Relaxed structures from a DFT study of these cases:
- the open step along [1-100] on the (0001) surface of Co (P63/mmc); unreconstructed, one layer high, from the vicinal (11-24) surface with terraces 2.5 Å wide
- the (11-24) surface of Co (P63/mmc); unreconstructed, vicinal to (0001)

They can include metastable forms, forms that only their symmetry keeps from distorting, and reference structures, such as a clean host or a free molecule. Many lattices were held, and may come from another functional.

A slab (36 Co atoms, net moment 58.8 μB), relaxed in PBEsol:
36
Lattice="4.2503 0 0 0 6.3066 0 0 0 25.1" pbc="T T F"
Co 0.315 2.913 6.13
Co 1.81 6.067 6.13
Co 3.9 0.71 6.783
Co 2.475 3.863 6.783
Co 1.794 1.69 7.485
Co 0.331 4.843 7.485
Co 3.893 2.629 8.328
Co 2.482 5.782 8.328
Co 0.359 0.443 9.069
Co 1.766 3.597 9.069
Co 2.471 1.39 9.841
Co 3.904 4.543 9.841
Co 0.352 2.338 10.631
Co 1.773 5.491 10.631
Co 3.895 0.147 11.391
Co 2.48 3.3 11.391
Co 1.771 1.103 12.161
Co 0.354 4.256 12.161
Co 3.897 2.05 12.939
Co 2.479 5.204 12.939
Co 1.77 3.006 13.709
Co 0.355 6.16 13.709
Co 2.477 0.815 14.469
Co 3.898 3.969 14.469
Co 0.346 1.763 15.259
Co 1.779 4.917 15.259
Co 2.484 2.71 16.031
Co 3.891 5.863 16.031
Co 1.768 0.525 16.772
Co 0.357 3.678 16.772
Co 3.919 1.464 17.615
Co 2.457 4.617 17.615
Co 1.775 2.444 18.317
Co 0.35 5.597 18.317
Co 2.44 0.24 18.97
Co 3.936 3.393 18.97

A slab (26 Co atoms, net moment 42.7 μB), relaxed in PBEsol:
26
Lattice="4.2503 0 0 0 6.3066 0 0 0 21.2" pbc="T T F"
Co 0.741 2.143 6.121
Co 3.509 5.296 6.121
Co 2.837 3.092 6.771
Co 1.413 6.245 6.771
Co 3.519 0.918 7.482
Co 0.731 4.071 7.482
Co 1.421 1.859 8.31
Co 2.829 5.012 8.31
Co 3.547 2.823 9.054
Co 0.703 5.977 9.054
Co 2.84 0.621 9.828
Co 1.41 3.775 9.828
Co 0.713 1.577 10.6
Co 3.537 4.73 10.6
Co 2.84 2.532 11.372
Co 1.41 5.685 11.372
Co 3.547 0.33 12.146
Co 0.703 3.483 12.146
Co 1.421 1.294 12.89
Co 2.829 4.448 12.89
Co 3.519 2.236 13.718
Co 0.731 5.389 13.718
Co 2.837 0.061 14.429
Co 1.413 3.214 14.429
Co 0.741 1.011 15.079
Co 3.509 4.164 15.079
